Relaxed structures from a DFT study of an O vacancy near the interface of amorphous Al2O3 on amorphous In3GaZn2O8

They can include metastable forms and reference structures, such as a clean host or a free molecule. Learned potentials proposed many of the starting structures, and made any amorphous part.

A reaction's end (Al52Ga10H2In30O157Zn20, charge +2), relaxed in HSE06:
271
Lattice="11 0 0 0 11 0 0 0 26.1985" pbc="T T T"
O 7.54 9.455 0.23
O 0.346 10.048 0.202
In 8.231 3.507 0.432
O 5.508 7.159 0.574
In 2.599 3.725 0.654
Zn 6.934 0.221 0.78
Zn 3.614 0.317 0.753
O 9.25 5.154 1.012
Ga 5.742 5.287 1.043
O 6.01 3.168 1.128
In 3.452 7.437 1.102
O 1.306 7.691 1.142
In 9.376 9.066 1.095
O 3.879 5.191 1.42
In 0.118 5.972 1.431
Zn 0.074 2.389 1.615
O 9.202 2.231 1.709
O 3.277 9.652 1.735
O 3.311 2.005 1.903
Zn 1.339 9.692 1.956
O 1.059 3.955 2.27
O 5.878 0.111 2.412
O 9.469 7.462 2.409
O 0.88 0.772 2.582
O 8.873 10.474 2.592
O 6.541 5.655 2.741
Zn 8.483 5.699 2.725
In 5.374 2.104 2.772
O 3.929 7.237 3.147
Zn 4.138 5.142 3.428
Ga 10.344 0.065 3.513
Ga 2.373 1.509 3.475
Zn 8.896 2.671 3.55
O 0.581 6.469 3.615
O 0.258 9.412 3.634
In 4.278 9.419 3.563
O 7.173 1.93 3.959
O 9.451 4.463 4.023
Ga 10.213 7.704 4.117
O 4.741 3.47 4.191
O 6.146 8.919 4.205
In 7.276 10.678 4.16
O 3.567 0.329 4.284
In 0.661 4.405 4.318
Zn 2.33 7.067 4.288
O 10.032 1.437 4.643
In 6.448 6.884 4.577
O 2.681 5.237 4.848
O 1.786 2.546 4.886
O 8.551 7.109 5.011
O 2.956 8.673 5.214
Zn 1.196 9.456 5.373
In 6.331 2.855 5.629
O 8.81 10.141 5.632
O 6.869 4.958 5.687
O 10.847 8.071 5.896
Zn 4.365 0.483 6.04
O 6.395 0.496 6.037
In 8.968 4.962 6.056
In 3.134 3.83 6.21
O 0.108 4.82 6.297
O 5.2 6.907 6.265
In 9.124 1.011 6.517
Zn 1.162 1.557 6.512
O 4.54 2.358 6.639
O 8.116 2.929 6.81
In 8.888 8.379 6.853
O 1.189 10.627 6.855
Zn 0.383 6.543 7.058
In 3.892 8.206 7.083
Zn 5.869 5.43 7.312
O 10.599 1.968 7.502
O 4.36 10.245 7.594
O 9.34 6.387 7.653
O 2.13 2.796 7.762
O 1.795 7.73 7.852
O 7.189 8.756 8.008
In 6.464 10.766 8.044
O 4.189 4.67 8.103
Ga 0.903 9.426 8.183
O 8.372 0.558 8.498
In 4.018 2.51 8.719
O 10.171 9.075 8.758
In 7.794 2.776 8.901
O 5.968 1.703 9.022
O 6.82 4.838 8.976
In 0.362 2.959 9.079
O 4.376 7.945 9.176
Zn 8.651 5.595 9.274
In 3.91 10.046 9.744
O 9.474 3.856 9.793
Zn 2.268 7.522 9.807
In 6.532 8.067 9.835
O 1.8 9.634 9.791
O 3.3 1.021 9.982
In 4.815 5.239 10.042
In 9.254 0.162 10.317
Ga 10.11 8.057 10.329
O 6.001 10.066 10.272
O 10.91 1.316 10.396
O 1.728 3.705 10.434
O 8.475 7.168 10.474
O 0.509 6.933 10.628
Zn 1.557 0.422 10.661
O 4.566 3.298 10.769
Zn 5.975 1.845 11.036
O 7.992 1.792 10.977
O 3.183 6.3 11.05
O 5.963 6.537 11.228
O 9.815 9.505 11.544
Ga 2.947 2.819 11.607
In 1.394 5.323 11.728
In 9.259 3.132 11.949
O 3.59 9.406 11.931
O 2.139 1.321 12.336
Zn 7.794 6.417 12.257
Zn 5.439 10.298 12.285
In 4.421 7.425 12.383
O 10.742 4.421 12.65
O 5.406 1.115 12.703
O 7.839 4.534 12.758
O 2.771 4.144 12.893
O 6.057 8.634 12.908
O 10.06 1.566 13.305
Ga 9.867 8.905 13.317
Ga 0.873 1.419 13.616
O 8.541 7.645 13.595
In 2.433 9.386 13.643
O 0.567 8.254 13.74
O 3.312 7.46 14.085
Al 7.219 4.051 14.331
Ga 6.001 1.594 14.372
O 5.519 3.479 14.389
Al 0.021 4.222 14.354
Zn 3.739 4.129 14.49
O 1.284 10.884 14.541
O 7.714 2.35 14.557
In 7.046 8.838 14.66
O 0.926 2.8 14.821
O 1.11 5.518 14.773
O 9.385 9.981 14.782
O 6.324 10.803 15.028
Al 0.713 7.185 15.131
In 9.241 1.136 15.248
O 9.586 4.431 15.364
O 7.225 5.529 15.423
O 3.087 9.407 15.7
O 10.106 7.323 15.894
Al 3.631 7.661 15.916
O 4.009 5.737 16.023
Al 8.916 5.978 15.986
O 5.599 7.734 15.955
Al 1.815 10.498 16.238
H 5.373 1.583 16.262
O 2.827 3.631 16.284
Al 9.682 9.056 16.312
Al 1.99 5.303 16.401
Al 5.763 5.971 16.419
O 1.88 7.109 16.459
Al 1.218 2.616 16.615
O 7.995 8.626 16.623
Al 6.295 0.235 16.789
O 10.418 2.071 16.807
O 8.086 0.406 16.907
O 2.098 1.104 16.876
O 0.253 9.737 16.911
O 0.587 4.357 17.154
Al 9.789 3.731 17.251
O 5.666 4.42 17.426
Al 6.519 8.318 17.545
O 5.487 9.856 17.546
Al 3.963 4.125 17.553
O 8.927 5.332 17.645
H 4.733 2.109 17.654
O 8.078 3.064 17.67
O 3.897 7.733 17.908
O 6.69 6.526 17.959
Al 7.299 4.594 18.112
O 2.542 10.19 18.203
Al 8.054 1.458 18.306
O 2.667 5.195 18.326
O 4.219 2.509 18.395
Al 4.051 9.378 18.411
Al 0.789 9.609 18.648
Al 2.349 1.008 18.7
O 6.37 1.034 18.672
O 1.424 2.571 18.731
Al 2.657 6.933 18.873
Al 1.049 4.356 19.062
O 10.199 3.548 19.159
O 1.314 8.016 19.174
O 6.832 8.557 19.304
O 10.133 9.142 19.28
O 0.77 0.247 19.501
O 9.275 0.981 19.479
Al 10.842 1.906 19.511
O 0.114 5.807 19.471
Al 7.23 6.829 19.726
Al 5.161 1.669 19.858
O 7.5 4.811 19.873
Al 9.452 5.091 19.91
Al 10.66 7.484 19.931
O 3.482 0.905 20.126
O 8.946 6.852 20.057
O 4.484 9.314 20.192
Al 9.415 10.384 20.27
O 3.383 6.735 20.488
Al 6.311 9.79 20.466
O 1.85 4.275 20.834
O 5.902 6.417 20.867
O 5.942 2.872 20.959
O 7.923 10.183 21.079
O 5.65 0.4 21.152
O 0.448 1.927 21.226
Al 6.134 4.671 21.336
Al 4.734 7.718 21.331
Al 3.777 10.581 21.365
Al 0.877 0.222 21.506
O 2.082 9.934 21.503
O 9.839 4.674 21.601
Al 2.899 5.483 21.616
O 0.113 7.502 21.644
O 10.356 10.425 21.741
O 6.114 8.774 22.007
Al 1.348 3.119 22.072
O 4.334 4.582 22.181
Al 6.538 1.678 22.294
Al 1.663 8.176 22.396
Al 0.062 5.791 22.508
O 3.532 8.237 22.586
O 8.184 2.318 22.694
Al 7.522 9.575 22.699
O 7.172 4.878 22.832
O 1.827 6.29 22.752
O 2.753 2.414 22.947
Al 8.832 4.163 22.98
O 4.008 10.978 23.157
O 0.61 4.051 23.319
O 0.994 0.456 23.395
Al 10.394 9.993 23.441
O 6.933 0.087 23.478
Al 4.131 3.397 23.489
O 8.937 8.9 23.486
O 5.574 2.39 23.647
O 9.748 5.892 23.734
Al 2.645 0.853 23.819
O 0.725 8.843 23.857
O 4.973 6.446 24.012
Al 6.508 5.765 24.236
Al 4.084 7.888 24.214
Al 8.63 1.62 24.28
Al 5.367 10.808 24.309
Al 9.189 7.373 24.43
O 9.828 0.335 24.554
O 9.361 3.372 24.606
O 7.494 7.127 24.834
O 5.319 9.106 24.789
Al 0.102 3.804 24.97
Al 0.548 0.566 25.348
O 3.993 3.367 25.27
O 2.765 8.01 25.345
O 2.372 0.537 25.485
O 7.462 1.795 25.614
Al 5.681 2.576 25.563
O 6.564 4.618 25.578
Al 0.977 8.399 25.629
O 5.177 0.757 25.793
O 0.483 2.282 25.848
O 10.221 7.776 25.781
Al 6.485 8.222 25.812
O 1.031 4.905 25.974

A reaction's end (Al52Ga10H2In30O157Zn20, charge +2), relaxed in HSE06:
271
Lattice="11 0 0 0 11 0 0 0 26.1985" pbc="T T T"
O 0.325 10.043 0.211
O 7.532 9.445 0.268
In 8.245 3.492 0.403
O 5.419 7.124 0.364
In 2.574 3.721 0.634
Zn 3.61 0.326 0.734
Zn 6.892 0.216 0.756
O 9.19 5.172 0.979
Ga 5.713 5.287 0.976
O 6.051 3.231 1.103
In 3.428 7.439 1.097
O 1.3 7.693 1.136
In 9.382 9.077 1.105
O 3.859 5.191 1.399
In 0.076 5.989 1.406
Zn 0.079 2.376 1.613
O 9.209 2.23 1.7
O 3.279 9.659 1.723
O 3.321 2.016 1.895
Zn 1.343 9.707 1.953
O 1.046 3.953 2.259
O 5.873 0.133 2.409
O 9.471 7.455 2.403
O 0.892 0.775 2.587
O 8.883 10.476 2.61
In 5.397 2.135 2.739
O 6.508 5.73 2.672
Zn 8.452 5.702 2.707
O 3.942 7.252 3.125
Zn 4.157 5.152 3.406
Ga 10.355 0.069 3.525
Ga 2.386 1.524 3.475
Zn 8.908 2.681 3.539
O 0.589 6.476 3.598
O 0.266 9.414 3.633
In 4.277 9.437 3.555
O 7.184 1.944 3.945
O 9.444 4.482 3.999
Ga 10.222 7.704 4.109
O 4.765 3.482 4.162
O 6.149 8.938 4.19
In 7.282 10.697 4.155
O 3.551 0.325 4.29
In 0.669 4.415 4.297
Zn 2.337 7.072 4.267
O 10.049 1.455 4.642
In 6.452 6.904 4.561
O 2.697 5.245 4.827
O 1.797 2.56 4.889
O 8.554 7.126 5.002
O 2.955 8.671 5.205
Zn 1.204 9.468 5.377
In 6.333 2.861 5.618
O 8.818 10.164 5.636
O 6.878 4.969 5.663
O 10.852 8.079 5.89
Zn 4.365 0.496 6.035
O 6.392 0.514 6.023
In 8.976 4.972 6.039
In 3.127 3.86 6.22
O 5.203 6.904 6.241
O 0.117 4.838 6.268
In 9.154 1.029 6.52
Zn 1.164 1.585 6.525
O 4.531 2.377 6.622
O 8.123 2.943 6.796
In 8.902 8.388 6.84
O 1.161 10.644 6.858
Zn 0.389 6.551 7.052
In 3.893 8.194 7.068
Zn 5.888 5.44 7.3
O 10.601 2.028 7.51
O 9.351 6.391 7.645
O 4.378 10.234 7.57
O 2.137 2.821 7.781
O 1.795 7.737 7.855
O 7.201 8.762 7.978
In 6.488 10.775 8.021
O 4.202 4.689 8.094
Ga 0.901 9.438 8.191
O 8.397 0.564 8.498
In 4.035 2.529 8.713
O 10.176 9.081 8.784
In 7.846 2.792 8.89
O 6.004 1.731 8.972
O 6.831 4.878 8.977
In 0.388 2.968 9.118
O 4.404 7.915 9.15
Zn 8.679 5.605 9.278
In 3.922 10.024 9.702
O 9.494 3.87 9.815
Zn 2.246 7.523 9.818
In 6.555 8.055 9.797
O 1.817 9.634 9.786
O 3.356 1.008 9.96
In 4.819 5.282 10.036
O 6.012 10.05 10.241
In 9.292 0.164 10.32
O 10.968 1.287 10.375
Ga 10.116 8.065 10.36
O 1.746 3.724 10.482
O 8.48 7.17 10.484
Zn 1.627 0.434 10.681
O 4.588 3.324 10.748
O 0.511 6.936 10.665
O 8.03 1.803 10.971
Zn 6.006 1.86 10.951
O 3.188 6.322 11.056
O 5.964 6.589 11.255
Ga 2.993 2.864 11.64
O 9.8 9.505 11.573
In 1.422 5.34 11.793
O 3.574 9.43 11.914
In 9.258 3.14 12.004
Zn 5.41 10.303 12.205
Zn 7.785 6.428 12.277
O 2.199 1.35 12.356
In 4.418 7.464 12.398
O 5.463 1.119 12.603
O 10.76 4.424 12.685
O 7.827 4.55 12.794
O 2.858 4.176 12.935
O 6.013 8.723 13.012
O 10.112 1.549 13.295
Ga 9.836 8.899 13.353
Ga 0.921 1.45 13.633
O 8.492 7.656 13.627
In 2.409 9.416 13.656
O 0.535 8.271 13.783
O 3.278 7.521 14.06
Ga 6.125 1.61 14.203
Al 7.277 4.052 14.395
Al 0.034 4.253 14.399
O 7.818 2.343 14.467
O 5.575 3.391 14.497
Zn 3.789 4.128 14.572
O 1.282 10.91 14.571
In 7.018 8.882 14.732
O 0.946 2.827 14.844
O 1.129 5.538 14.797
O 9.322 9.98 14.815
O 6.2 0.026 15.18
Al 0.695 7.193 15.178
In 9.308 1.133 15.263
O 9.556 4.465 15.356
O 7.177 5.495 15.5
O 3.099 9.442 15.709
O 3.962 5.786 15.895
O 10.074 7.342 15.929
Al 3.609 7.687 15.902
Al 8.88 6 16.02
O 5.579 7.72 15.976
H 4.526 1.026 16.27
Al 1.821 10.513 16.291
O 2.865 3.619 16.366
Al 2.087 5.33 16.44
Al 9.663 9.075 16.373
Al 5.66 5.925 16.459
O 1.887 7.142 16.467
Al 1.221 2.633 16.65
O 7.949 8.641 16.656
O 10.411 2.1 16.805
O 8.148 0.379 16.939
O 2.067 1.118 16.919
H 4.64 1.494 16.851
O 0.258 9.733 16.942
Al 6.36 0.18 16.954
O 0.602 4.381 17.157
Al 9.787 3.76 17.259
O 5.548 4.377 17.497
O 8.053 3.08 17.578
Al 6.464 8.258 17.576
O 5.488 9.817 17.586
O 8.911 5.342 17.662
Al 3.909 3.85 17.79
O 6.654 6.465 17.969
O 3.924 7.706 17.951
Al 7.25 4.582 18.088
O 2.566 10.211 18.228
Al 8.068 1.505 18.294
O 2.693 5.185 18.386
O 6.335 1.133 18.534
Al 4.049 9.357 18.475
O 3.976 2.358 18.662
Al 0.845 9.599 18.692
Al 2.477 1.111 18.771
O 1.371 2.586 18.758
Al 2.76 6.908 19.014
O 10.145 3.533 19.144
Al 1.047 4.367 19.066
O 1.373 7.981 19.228
O 6.803 8.499 19.314
O 10.17 9.114 19.284
O 0.749 0.25 19.521
O 9.238 0.976 19.489
Al 10.822 1.897 19.509
O 0.094 5.786 19.479
Al 7.228 6.803 19.731
Al 5.083 1.6 19.879
O 7.507 4.751 19.853
Al 9.434 5.07 19.91
Al 10.664 7.458 19.937
O 8.938 6.828 20.053
O 4.489 9.317 20.211
Al 9.406 10.357 20.25
O 3.414 0.747 20.352
Al 6.271 9.706 20.514
O 3.466 6.694 20.641
O 5.906 2.866 20.941
O 1.825 4.276 20.869
O 5.973 6.351 20.91
O 7.945 10.014 21.048
O 5.857 0.419 21.065
O 0.387 1.932 21.239
Al 6.189 4.609 21.294
Al 0.831 0.217 21.45
O 1.873 9.794 21.472
Al 3.594 10.273 21.451
O 9.827 4.659 21.608
Al 2.885 5.431 21.69
O 0.065 7.449 21.664
Al 4.858 7.479 21.737
O 10.29 10.467 21.752
Al 1.312 3.099 22.076
O 6.122 8.763 22.092
Al 6.567 1.671 22.206
O 4.322 4.544 22.266
Al 1.596 8.153 22.397
Al 0.047 5.77 22.519
O 3.489 8.441 22.583
O 8.181 2.331 22.672
Al 7.571 9.562 22.701
O 7.168 4.852 22.817
O 1.828 6.311 22.793
O 2.696 2.377 22.962
Al 8.826 4.147 22.987
O 3.999 10.958 23.134
O 0.608 4.058 23.326
O 0.975 0.401 23.378
Al 10.41 10.011 23.437
O 7.027 0.096 23.49
Al 4.113 3.288 23.468
O 8.963 8.898 23.527
O 5.548 2.258 23.621
O 5.04 6.734 23.551
Al 2.62 0.808 23.796
O 9.733 5.868 23.755
O 0.695 8.816 23.877
Al 6.443 5.822 24.121
Al 8.572 1.561 24.239
Al 4.07 8.071 24.212
Al 5.399 10.926 24.261
Al 9.182 7.358 24.439
O 9.824 0.341 24.57
O 9.351 3.348 24.608
O 7.456 7.136 24.791
O 5.325 9.214 24.81
Al 0.084 3.8 24.967
O 3.974 3.337 25.249
O 2.761 8.014 25.338
Al 0.534 0.564 25.351
O 6.398 4.644 25.445
O 2.357 0.501 25.469
Al 5.681 2.616 25.54
O 7.442 1.814 25.599
Al 0.956 8.391 25.631
O 5.18 0.792 25.805
O 0.511 2.286 25.848
O 10.204 7.744 25.811
Al 6.482 8.26 25.777
O 1 4.913 25.974
